Relaxed structures from a DFT study of F at the coincidence interface of Rh(111) with N-terminated TiN(111)

They can include metastable forms and reference structures, such as a clean host or a free molecule. Learned potentials proposed many of the starting structures, and made any amorphous part.

A periodic cell (FN52Rh95Ti39), relaxed in r2SCAN with the first 42 atoms held:
187
Lattice="10.7495 0 0 -5.3747 9.3093 0 -5.3747 3.1031 21.6533" pbc="T T T"
Ti 5.374 3.112 17.783
Ti -2.484 3.81 17.783
Ti 0.38 4.551 17.793
Ti 3.301 5.223 17.793
Ti -4.519 5.936 17.786
Ti -1.626 6.723 17.834
Ti 1.259 7.416 17.793
Ti -6.606 8.067 17.834
Ti -0.823 9.596 17.786
Ti -8.7 10.267 17.783
Ti -5.842 10.967 17.786
Ti -2.952 11.709 17.834
Ti -3.728 8.833 17.927
N 0.761 2.892 18.72
N 3.7 3.566 18.724
N -1.254 5.034 18.724
N 1.647 5.73 18.673
N -6.202 6.382 18.72
N -0.368 7.916 18.72
N 2.494 8.59 18.724
N -3.282 7.118 18.843
N -5.437 9.304 18.843
N -2.466 10.077 18.843
N -4.146 4.289 18.853
N 0.416 10.743 18.853
N -7.455 11.467 18.853
Rh -2.357 3.338 20.601
Rh 0.396 3.372 20.629
Rh 3.08 3.438 20.626
Rh -5.03 3.458 20.601
Rh -1.055 5.634 20.626
Rh -6.436 5.826 20.629
Rh -3.788 5.757 20.551
Rh -2.447 7.959 20.623
Rh 0.23 7.992 20.629
Rh -7.835 8.117 20.626
Rh -5.126 8.16 20.623
Rh -1.035 10.319 20.551
Rh -9.172 10.393 20.601
Rh -6.362 10.422 20.551
Rh -3.612 10.38 20.623
Rh 1.647 5.73 20.652
Rh 2.943 1.824 1.134
Rh 0.257 1.854 1.139
Rh 1.577 4.158 1.133
Rh -2.439 6.528 1.135
Rh 0.268 6.536 1.141
Rh 2.99 6.476 1.136
Rh 5.646 6.483 1.137
Rh -1.06 8.836 1.139
Rh 4.332 8.826 1.137
Rh 5.654 1.842 1.158
Rh 8.337 1.852 1.158
Rh 4.287 4.136 1.155
Rh -1.099 4.206 1.156
Rh 6.982 4.172 1.159
Rh -3.76 8.827 1.158
Rh 1.652 8.832 1.157
Rh -1.097 1.06 3.333
Rh 1.589 1.069 3.32
Rh 4.274 1.072 3.33
Rh 6.964 1.062 3.346
Rh -2.442 3.392 3.343
Rh 0.245 3.398 3.325
Rh 2.925 3.398 3.339
Rh 5.616 3.394 3.345
Rh -3.789 5.719 3.345
Rh -1.098 5.721 3.349
Rh 1.587 5.725 3.33
Rh 4.273 5.724 3.328
Rh -5.126 8.046 3.325
Rh 0.245 8.049 3.332
Rh 2.937 8.043 3.341
Rh -2.441 8.051 3.332
Rh -1.126 2.605 5.526
Rh 1.569 2.603 5.519
Rh 4.252 2.619 5.545
Rh 6.936 2.614 5.549
Rh -2.475 4.932 5.532
Rh 0.224 4.931 5.538
Rh 2.925 4.945 5.519
Rh 5.605 4.935 5.539
Rh -3.807 7.261 5.534
Rh -1.128 7.27 5.517
Rh 1.567 7.276 5.521
Rh 4.266 7.266 5.528
Rh -5.151 9.59 5.525
Rh -2.467 9.59 5.516
Rh 0.217 9.608 5.53
Rh 2.91 9.603 5.54
Rh 1.538 4.183 7.63
Rh 0.213 1.811 7.713
Rh 2.871 1.84 7.703
Rh 8.242 1.797 7.738
Rh -1.144 4.132 7.71
Rh -2.487 6.453 7.724
Rh 0.183 6.492 7.694
Rh 2.891 6.506 7.705
Rh 5.601 6.507 7.736
Rh -3.823 8.81 7.691
Rh -1.171 8.806 7.709
Rh 1.505 8.825 7.709
Rh 4.221 8.821 7.716
Rh 5.508 1.858 7.752
Rh 6.896 4.131 7.799
Rh 4.228 4.188 7.753
F 2.259 3.763 9.768
Rh -2.458 3.278 9.917
Rh 0.161 3.303 9.907
Rh -1.142 5.619 9.878
Rh 1.524 5.837 9.869
Rh 4.251 5.901 9.891
Rh -2.561 7.938 9.915
Rh 0.11 8.005 9.879
Rh -5.203 8.124 9.909
Rh 2.797 8.126 9.881
Rh -3.836 10.329 9.887
Rh -1.276 10.358 9.887
Rh 1.337 10.414 9.923
Rh -3.811 5.597 9.983
Rh -6.606 10.349 9.966
Rh 5.26 3.471 10.096
N -2.447 10.063 11.64
N -1.984 2.152 11.685
N -4.09 4.345 11.684
N -3.271 7.198 11.707
N -5.331 9.313 11.673
N 0.851 2.871 11.77
N 3.826 3.562 11.751
N -1.207 5.077 11.81
N 1.693 5.703 11.832
N 4.586 6.438 11.803
N -0.352 7.901 11.818
N 2.571 8.572 11.813
N 0.511 10.707 11.754
Ti 4.206 1.89 12.662
Ti 7.108 2.652 12.657
Ti -0.773 3.387 12.693
Ti 2.156 4.008 12.685
Ti 5.004 4.756 12.699
Ti -2.878 5.553 12.727
Ti 0.05 6.228 12.723
Ti 2.948 6.9 12.719
Ti -4.935 7.673 12.737
Ti -2.027 8.371 12.719
Ti 0.923 9.065 12.711
Ti -4.074 10.509 12.734
Ti -6.948 9.804 12.75
N 2.518 2.389 14.042
N 5.426 3.108 14.036
N -2.451 3.825 14.037
N 2.109 10.272 14.049
N 0.448 4.535 14.073
N 3.346 5.248 14.071
N -4.508 5.985 14.065
N -1.63 6.704 14.07
N 1.273 7.401 14.091
N -6.575 8.123 14.073
N -3.689 8.845 14.058
N -0.805 9.562 14.058
N -5.752 10.981 14.055
Ti 3.755 3.555 15.248
Ti -4.108 4.291 15.248
Ti 0.454 10.752 15.243
Ti -7.425 11.472 15.246
Ti 0.827 2.858 15.257
Ti -1.249 5.024 15.257
Ti 1.677 5.718 15.253
Ti -6.156 6.441 15.263
Ti -3.283 7.19 15.289
Ti -0.393 7.899 15.265
Ti 2.528 8.61 15.265
Ti -5.336 9.308 15.293
Ti -2.468 10.038 15.273
N 2.082 4.054 16.43
N 0.013 6.215 16.432
N 2.914 6.922 16.435
N -3.707 2.631 16.465
N -0.822 3.344 16.455
N 4.984 4.77 16.453
N -2.884 5.492 16.469
N -4.94 7.649 16.5
N -2.059 8.365 16.492
N 0.841 9.083 16.454
N -7.019 9.797 16.469
N -4.119 10.499 16.495
N -1.216 11.221 16.465

A periodic cell (FN52Rh95Ti39), relaxed in r2SCAN with the first 42 atoms held:
187
Lattice="10.7495 0 0 -5.3747 9.3093 0 -5.3747 3.1031 21.6533" pbc="T T T"
Ti 5.374 3.112 17.783
Ti -2.484 3.81 17.783
Ti 0.38 4.551 17.793
Ti 3.301 5.223 17.793
Ti -4.519 5.936 17.786
Ti -1.626 6.723 17.834
Ti 1.259 7.416 17.793
Ti -6.606 8.067 17.834
Ti -0.823 9.596 17.786
Ti -8.7 10.267 17.783
Ti -5.842 10.967 17.786
Ti -2.952 11.709 17.834
Ti -3.728 8.833 17.927
N 0.761 2.892 18.72
N 3.7 3.566 18.724
N -1.254 5.034 18.724
N 1.647 5.73 18.673
N -6.202 6.382 18.72
N -0.368 7.916 18.72
N 2.494 8.59 18.724
N -3.282 7.118 18.843
N -5.437 9.304 18.843
N -2.466 10.077 18.843
N -4.146 4.289 18.853
N 0.416 10.743 18.853
N -7.455 11.467 18.853
Rh -2.357 3.338 20.601
Rh 0.396 3.372 20.629
Rh 3.08 3.438 20.626
Rh -5.03 3.458 20.601
Rh -1.055 5.634 20.626
Rh -6.436 5.826 20.629
Rh -3.788 5.757 20.551
Rh -2.447 7.959 20.623
Rh 0.23 7.992 20.629
Rh -7.835 8.117 20.626
Rh -5.126 8.16 20.623
Rh -1.035 10.319 20.551
Rh -9.172 10.393 20.601
Rh -6.362 10.422 20.551
Rh -3.612 10.38 20.623
Rh 1.647 5.73 20.652
Rh 2.98 1.829 1.136
Rh 0.296 1.861 1.137
Rh 1.615 4.166 1.132
Rh -2.392 6.537 1.136
Rh 3.03 6.486 1.13
Rh 5.684 6.494 1.14
Rh 0.314 6.55 1.13
Rh -1.022 8.846 1.136
Rh 4.371 8.833 1.139
Rh 5.69 1.849 1.157
Rh 8.374 1.861 1.158
Rh 4.326 4.144 1.154
Rh -1.058 4.213 1.153
Rh 7.021 4.178 1.158
Rh -3.717 8.84 1.155
Rh 1.693 8.843 1.154
Rh -1.029 1.075 3.333
Rh 1.654 1.084 3.334
Rh 4.339 1.083 3.33
Rh 7.034 1.077 3.341
Rh -2.368 3.412 3.342
Rh 0.315 3.412 3.323
Rh 2.994 3.411 3.334
Rh 5.685 3.412 3.341
Rh -3.712 5.74 3.331
Rh -1.025 5.74 3.335
Rh 1.658 5.737 3.327
Rh 4.344 5.739 3.323
Rh -5.059 8.061 3.328
Rh -2.37 8.062 3.333
Rh 0.315 8.058 3.322
Rh 3.007 8.058 3.337
Rh -1.032 2.631 5.524
Rh 1.657 2.627 5.521
Rh 4.352 2.628 5.527
Rh 7.036 2.634 5.535
Rh -2.372 4.958 5.534
Rh 0.317 4.959 5.522
Rh 3.009 4.954 5.509
Rh 5.701 4.958 5.526
Rh -3.714 7.291 5.526
Rh -1.033 7.293 5.521
Rh 1.651 7.297 5.51
Rh 4.34 7.283 5.55
Rh -5.057 9.615 5.527
Rh -2.373 9.615 5.526
Rh 0.312 9.624 5.517
Rh 3.002 9.624 5.537
Rh 3.001 6.516 7.645
Rh 0.336 1.843 7.724
Rh 8.375 1.827 7.731
Rh 3.006 1.878 7.713
Rh 5.663 1.89 7.722
Rh -3.668 4.208 7.728
Rh -0.985 4.17 7.723
Rh 1.66 4.181 7.696
Rh 4.358 4.22 7.709
Rh -5.028 6.547 7.712
Rh -2.344 6.508 7.721
Rh 0.31 6.515 7.699
Rh -3.705 8.846 7.699
Rh -1.054 8.845 7.716
Rh 1.619 8.836 7.711
Rh 4.347 8.841 7.717
F 2.277 6.065 9.692
Rh -2.286 3.318 9.905
Rh 0.402 3.356 9.88
Rh 3.1 3.445 9.874
Rh 5.795 3.511 9.903
Rh -3.666 5.734 9.949
Rh -0.985 5.652 9.88
Rh 4.485 5.808 9.9
Rh -2.406 8.008 9.915
Rh 0.208 8.069 9.882
Rh -5.075 8.166 9.911
Rh 2.934 8.185 9.894
Rh -6.458 10.351 9.939
Rh -3.623 10.397 9.918
Rh 1.539 10.429 9.899
Rh -1.026 10.459 9.936
N -2.03 2.152 11.687
N -4.179 4.324 11.701
N -3.312 7.168 11.668
N -5.38 9.294 11.681
N -2.507 10.023 11.681
N 0.384 10.692 11.687
N 0.794 2.873 11.783
N 3.65 3.545 11.793
N -1.254 5.076 11.783
N 4.524 6.423 11.803
N -0.409 7.888 11.782
N 2.523 8.548 11.817
N 1.634 5.725 11.937
Ti 7.015 2.619 12.613
Ti 4.108 1.863 12.727
Ti -0.854 3.393 12.677
Ti 2.019 4.07 12.725
Ti 4.907 4.734 12.68
Ti -2.938 5.515 12.727
Ti 0.011 6.224 12.724
Ti -4.98 7.635 12.732
Ti -2.083 8.345 12.735
Ti 0.86 9.053 12.684
Ti -6.999 9.792 12.723
Ti -4.142 10.505 12.731
Ti 2.877 6.879 12.764
N 5.369 3.097 14.028
N -2.498 3.814 14.024
N 2.057 10.271 14.028
N 2.464 2.373 14.073
N 0.387 4.524 14.099
N 3.308 5.24 14.102
N -4.551 5.974 14.057
N -1.673 6.691 14.072
N 1.226 7.412 14.101
N -6.611 8.117 14.08
N -3.732 8.829 14.062
N -0.849 9.548 14.055
N -5.795 10.968 14.056
Ti -4.15 4.28 15.234
Ti 0.418 10.743 15.235
Ti -7.463 11.471 15.234
Ti 0.796 2.843 15.263
Ti 3.716 3.547 15.259
Ti -1.283 5.022 15.259
Ti 1.639 5.725 15.277
Ti -6.183 6.434 15.266
Ti -3.316 7.178 15.29
Ti -0.429 7.903 15.262
Ti 2.494 8.616 15.265
Ti -5.369 9.297 15.29
Ti -2.506 10.015 15.291
N 2.055 4.052 16.438
N -0.014 6.209 16.438
N 2.89 6.922 16.438
N -3.731 2.626 16.46
N -0.85 3.337 16.453
N 4.961 4.764 16.454
N -2.91 5.482 16.466
N -4.963 7.643 16.501
N -2.085 8.357 16.501
N 0.82 9.083 16.454
N -7.042 9.796 16.466
N -4.143 10.493 16.5
N -1.241 11.217 16.466

A periodic cell (FN52Rh95Ti39), relaxed in r2SCAN with the first 42 atoms held:
187
Lattice="10.7495 0 0 -5.3747 9.3093 0 -5.3747 3.1031 21.6533" pbc="T T T"
Ti 5.374 3.112 17.783
Ti -2.484 3.81 17.783
Ti 0.38 4.551 17.793
Ti 3.301 5.223 17.793
Ti -4.519 5.936 17.786
Ti -1.626 6.723 17.834
Ti 1.259 7.416 17.793
Ti -6.606 8.067 17.834
Ti -0.823 9.596 17.786
Ti -8.7 10.267 17.783
Ti -5.842 10.967 17.786
Ti -2.952 11.709 17.834
Ti -3.728 8.833 17.927
N 0.761 2.892 18.72
N 3.7 3.566 18.724
N -1.254 5.034 18.724
N 1.647 5.73 18.673
N -6.202 6.382 18.72
N -0.368 7.916 18.72
N 2.494 8.59 18.724
N -3.282 7.118 18.843
N -5.437 9.304 18.843
N -2.466 10.077 18.843
N -4.146 4.289 18.853
N 0.416 10.743 18.853
N -7.455 11.467 18.853
Rh -2.357 3.338 20.601
Rh 0.396 3.372 20.629
Rh 3.08 3.438 20.626
Rh -5.03 3.458 20.601
Rh -1.055 5.634 20.626
Rh -6.436 5.826 20.629
Rh -3.788 5.757 20.551
Rh -2.447 7.959 20.623
Rh 0.23 7.992 20.629
Rh -7.835 8.117 20.626
Rh -5.126 8.16 20.623
Rh -1.035 10.319 20.551
Rh -9.172 10.393 20.601
Rh -6.362 10.422 20.551
Rh -3.612 10.38 20.623
Rh 1.647 5.73 20.652
Rh 0.287 1.849 1.146
Rh 2.972 1.821 1.135
Rh 1.608 4.156 1.131
Rh -2.401 6.527 1.134
Rh 0.304 6.541 1.129
Rh 3.02 6.475 1.132
Rh 5.676 6.483 1.137
Rh -1.029 8.838 1.14
Rh 4.358 8.825 1.136
Rh 5.679 1.84 1.158
Rh 8.359 1.848 1.162
Rh 4.317 4.134 1.154
Rh -1.068 4.206 1.162
Rh 7.011 4.17 1.157
Rh -3.73 8.828 1.155
Rh 1.681 8.832 1.154
Rh -1.049 1.059 3.336
Rh 1.638 1.067 3.32
Rh 4.324 1.065 3.34
Rh 7.011 1.057 3.345
Rh -2.389 3.394 3.347
Rh 0.305 3.397 3.325
Rh 2.981 3.396 3.339
Rh 5.666 3.394 3.344
Rh -3.729 5.725 3.33
Rh -1.042 5.724 3.332
Rh 1.643 5.722 3.329
Rh 4.326 5.724 3.327
Rh -5.075 8.046 3.322
Rh 0.295 8.044 3.331
Rh 2.985 8.039 3.34
Rh -2.384 8.051 3.327
Rh -1.058 2.604 5.521
Rh 1.635 2.612 5.522
Rh 4.331 2.593 5.55
Rh 7.007 2.604 5.535
Rh -2.392 4.93 5.522
Rh 0.292 4.938 5.516
Rh 2.992 4.94 5.519
Rh 5.679 4.942 5.52
Rh -3.716 7.278 5.534
Rh -1.04 7.269 5.522
Rh 1.628 7.285 5.532
Rh 4.337 7.267 5.527
Rh -5.084 9.603 5.513
Rh -2.394 9.602 5.522
Rh 2.974 9.6 5.533
Rh 0.273 9.588 5.555
Rh 0.306 1.833 7.717
Rh 5.623 1.838 7.737
Rh 8.347 1.787 7.726
Rh 2.986 1.884 7.729
Rh -1.012 4.12 7.707
Rh -3.689 4.182 7.728
Rh 1.656 4.172 7.708
Rh 4.347 4.199 7.71
Rh -2.375 6.401 7.702
Rh 0.315 6.468 7.703
Rh 2.979 6.502 7.706
Rh 5.69 6.513 7.729
Rh 1.575 8.808 7.709
Rh 4.327 8.81 7.714
Rh -3.812 8.863 7.669
F -1.686 8.492 8.141
Rh -2.325 3.274 9.902
Rh 0.382 3.327 9.895
Rh 3.064 3.469 9.898
Rh 5.739 3.471 9.891
Rh -1.014 5.627 9.879
Rh 1.657 5.717 9.874
Rh 4.353 5.811 9.894
Rh 0.244 8 9.92
Rh -5.1 8.098 9.91
Rh 2.9 8.075 9.889
Rh -3.647 10.356 9.903
Rh 1.534 10.357 9.854
Rh -3.683 5.661 9.96
Rh -6.452 10.328 9.96
Rh -1.03 10.48 10.049
Rh -2.408 7.967 10.053
N -2.026 2.165 11.683
N -4.171 4.352 11.672
N -3.302 7.186 11.667
N -5.372 9.31 11.661
N -2.494 10.043 11.678
N 0.391 10.693 11.68
N 0.797 2.878 11.799
N 3.66 3.56 11.807
N -1.253 5.088 11.8
N 4.551 6.435 11.794
N -0.398 7.901 11.813
N 2.537 8.575 11.799
N 1.65 5.736 11.851
Ti 7.019 2.637 12.588
Ti 4.112 1.881 12.739
Ti -0.853 3.403 12.686
Ti 2.032 4.051 12.732
Ti 4.922 4.749 12.688
Ti -2.93 5.526 12.742
Ti -0.004 6.244 12.731
Ti 2.917 6.916 12.727
Ti -4.969 7.661 12.736
Ti -2.071 8.359 12.749
Ti 0.877 9.066 12.689
Ti -6.992 9.811 12.73
Ti -4.133 10.51 12.736
N 5.377 3.107 14.021
N -2.494 3.823 14.02
N 2.062 10.279 14.023
N 2.472 2.382 14.07
N 0.402 4.541 14.088
N 3.306 5.255 14.088
N -4.546 5.986 14.052
N -1.668 6.701 14.073
N 1.24 7.41 14.09
N -6.606 8.128 14.067
N -3.727 8.841 14.065
N -0.843 9.557 14.06
N -5.788 10.977 14.055
Ti -4.144 4.288 15.232
Ti 0.425 10.752 15.233
Ti -7.46 11.48 15.229
Ti 0.8 2.852 15.265
Ti 3.72 3.561 15.261
Ti -1.27 5.03 15.26
Ti 1.65 5.735 15.262
Ti -6.179 6.441 15.262
Ti -3.309 7.185 15.29
Ti -0.422 7.911 15.268
Ti 2.5 8.616 15.259
Ti -5.369 9.304 15.29
Ti -2.503 10.029 15.292
N 2.059 4.058 16.436
N -0.009 6.215 16.436
N 2.894 6.928 16.435
N -3.727 2.631 16.46
N -0.847 3.343 16.453
N 4.964 4.77 16.453
N -2.906 5.487 16.465
N -4.959 7.648 16.5
N -2.081 8.363 16.501
N 0.825 9.088 16.453
N -7.04 9.801 16.464
N -4.142 10.498 16.5
N -1.237 11.223 16.466

A periodic cell (FN52Rh96Ti39), relaxed in r2SCAN with the first 42 atoms held:
188
Lattice="10.7495 0 0 -5.3747 9.3093 0 -5.3747 3.1031 21.6533" pbc="T T T"
Ti 5.374 3.112 17.783
Ti -2.484 3.81 17.783
Ti 0.38 4.551 17.793
Ti 3.301 5.223 17.793
Ti -4.519 5.936 17.786
Ti -1.626 6.723 17.834
Ti 1.259 7.416 17.793
Ti -6.606 8.067 17.834
Ti -0.823 9.596 17.786
Ti -8.7 10.267 17.783
Ti -5.842 10.967 17.786
Ti -2.952 11.709 17.834
Ti -3.728 8.833 17.927
N 0.761 2.892 18.72
N 3.7 3.566 18.724
N -1.254 5.034 18.724
N 1.647 5.73 18.673
N -6.202 6.382 18.72
N -0.368 7.916 18.72
N 2.494 8.59 18.724
N -3.282 7.118 18.843
N -5.437 9.304 18.843
N -2.466 10.077 18.843
N -4.146 4.289 18.853
N 0.416 10.743 18.853
N -7.455 11.467 18.853
Rh -2.357 3.338 20.601
Rh 0.396 3.372 20.629
Rh 3.08 3.438 20.626
Rh -5.03 3.458 20.601
Rh -1.055 5.634 20.626
Rh -6.436 5.826 20.629
Rh -3.788 5.757 20.551
Rh -2.447 7.959 20.623
Rh 0.23 7.992 20.629
Rh -7.835 8.117 20.626
Rh -5.126 8.16 20.623
Rh -1.035 10.319 20.551
Rh -9.172 10.393 20.601
Rh -6.362 10.422 20.551
Rh -3.612 10.38 20.623
Rh 1.647 5.73 20.652
Rh 2.97 1.825 1.129
Rh 0.284 1.859 1.129
Rh 8.365 1.859 1.149
Rh 4.315 4.139 1.146
Rh -1.068 4.21 1.142
Rh 1.606 4.16 1.123
Rh 7.009 4.174 1.145
Rh -2.403 6.53 1.129
Rh 0.302 6.545 1.123
Rh 3.019 6.48 1.125
Rh 5.673 6.487 1.13
Rh -1.031 8.841 1.13
Rh 1.682 8.837 1.147
Rh 4.359 8.831 1.131
Rh 5.681 1.845 1.15
Rh -3.733 8.832 1.15
Rh -1.048 1.069 3.32
Rh 1.635 1.075 3.308
Rh 4.326 1.075 3.315
Rh 7.018 1.067 3.327
Rh -2.387 3.406 3.326
Rh 0.3 3.408 3.311
Rh 2.977 3.406 3.322
Rh 5.668 3.406 3.326
Rh -3.733 5.733 3.32
Rh -1.041 5.732 3.324
Rh 1.642 5.729 3.313
Rh 4.323 5.731 3.314
Rh 0.301 8.047 3.31
Rh 2.987 8.046 3.327
Rh -5.08 8.052 3.313
Rh -2.391 8.053 3.309
Rh -1.054 2.623 5.501
Rh 1.631 2.623 5.503
Rh 4.334 2.623 5.509
Rh 7.017 2.629 5.503
Rh -2.397 4.949 5.504
Rh 2.987 4.95 5.505
Rh 0.292 4.952 5.5
Rh 5.673 4.953 5.503
Rh -3.735 7.277 5.517
Rh -1.055 7.277 5.503
Rh 1.64 7.281 5.506
Rh 4.331 7.275 5.514
Rh -5.085 9.609 5.509
Rh -2.396 9.606 5.476
Rh 0.295 9.613 5.502
Rh 2.984 9.606 5.511
Rh -3.79 8.803 7.649
Rh 8.355 1.814 7.694
Rh 0.247 1.863 7.661
Rh 2.982 1.932 7.664
Rh 5.695 1.906 7.667
Rh -1.03 4.163 7.69
Rh 1.639 4.194 7.693
Rh 4.334 4.223 7.699
Rh 7.044 4.194 7.699
Rh -2.384 6.453 7.699
Rh 0.295 6.491 7.695
Rh 2.976 6.507 7.694
Rh 5.677 6.528 7.722
Rh -1.012 8.795 7.655
Rh 1.616 8.814 7.688
Rh 4.301 8.822 7.708
N -2.358 9.623 8.915
Rh 1.577 10.383 9.832
Rh -2.354 3.306 9.875
Rh 0.343 3.38 9.89
Rh 3.047 3.483 9.919
Rh 5.717 3.482 9.873
Rh -1.046 5.644 9.886
Rh -3.697 5.656 9.927
Rh 1.634 5.73 9.862
Rh 4.34 5.817 9.896
Rh 0.225 8.005 9.938
Rh -5.157 8.111 9.949
Rh 2.89 8.078 9.888
Rh -6.515 10.355 9.941
Rh -3.831 10.44 9.887
Rh -2.475 7.934 9.986
Rh -0.925 10.48 9.954
N -2.023 2.155 11.658
N -4.169 4.344 11.657
N -3.275 7.212 11.743
N -5.33 9.334 11.683
N 0.333 10.698 11.69
N 0.828 2.804 11.768
N 3.682 3.504 11.816
N -1.245 5.079 11.796
N 1.663 5.716 11.84
N 4.558 6.445 11.79
N -0.43 7.903 11.822
N 2.522 8.568 11.795
F -2.495 10.013 11.994
Ti 7.039 2.636 12.588
Ti -0.844 3.391 12.669
Ti 2.05 4.026 12.721
Ti 4.929 4.771 12.685
Ti -2.935 5.502 12.726
Ti 0.022 6.214 12.73
Ti 2.919 6.912 12.732
Ti 0.861 9.065 12.695
Ti -7.014 9.795 12.729
Ti -4.957 7.663 12.755
Ti 4.228 1.977 12.898
Ti -2.022 8.224 12.884
Ti -4.266 10.533 12.886
N 5.394 3.11 14.025
N -2.488 3.812 14.002
N 2.059 10.271 14.02
N 2.468 2.375 14.091
N 0.41 4.532 14.075
N 3.308 5.247 14.081
N -4.549 5.973 14.056
N -1.66 6.676 14.08
N 1.241 7.403 14.085
N -6.607 8.12 14.067
N -3.728 8.832 14.097
N -0.833 9.546 14.094
N -5.809 10.981 14.06
Ti -4.162 4.257 15.225
Ti -7.433 11.467 15.221
Ti 0.814 2.869 15.279
Ti 3.712 3.566 15.284
Ti -1.283 5.035 15.252
Ti 1.652 5.733 15.255
Ti -6.188 6.432 15.26
Ti -3.323 7.17 15.316
Ti -0.399 7.908 15.296
Ti 2.503 8.606 15.256
Ti -5.373 9.28 15.322
Ti -2.504 10.02 15.312
Ti 0.439 10.73 15.262
N 2.055 4.061 16.445
N -0.006 6.205 16.438
N 2.895 6.923 16.436
N -3.719 2.63 16.464
N -0.851 3.339 16.456
N 4.969 4.771 16.46
N -2.902 5.477 16.47
N -4.964 7.638 16.511
N -2.081 8.356 16.51
N 0.835 9.081 16.467
N -7.042 9.797 16.47
N -4.143 10.495 16.509
N -1.234 11.22 16.477
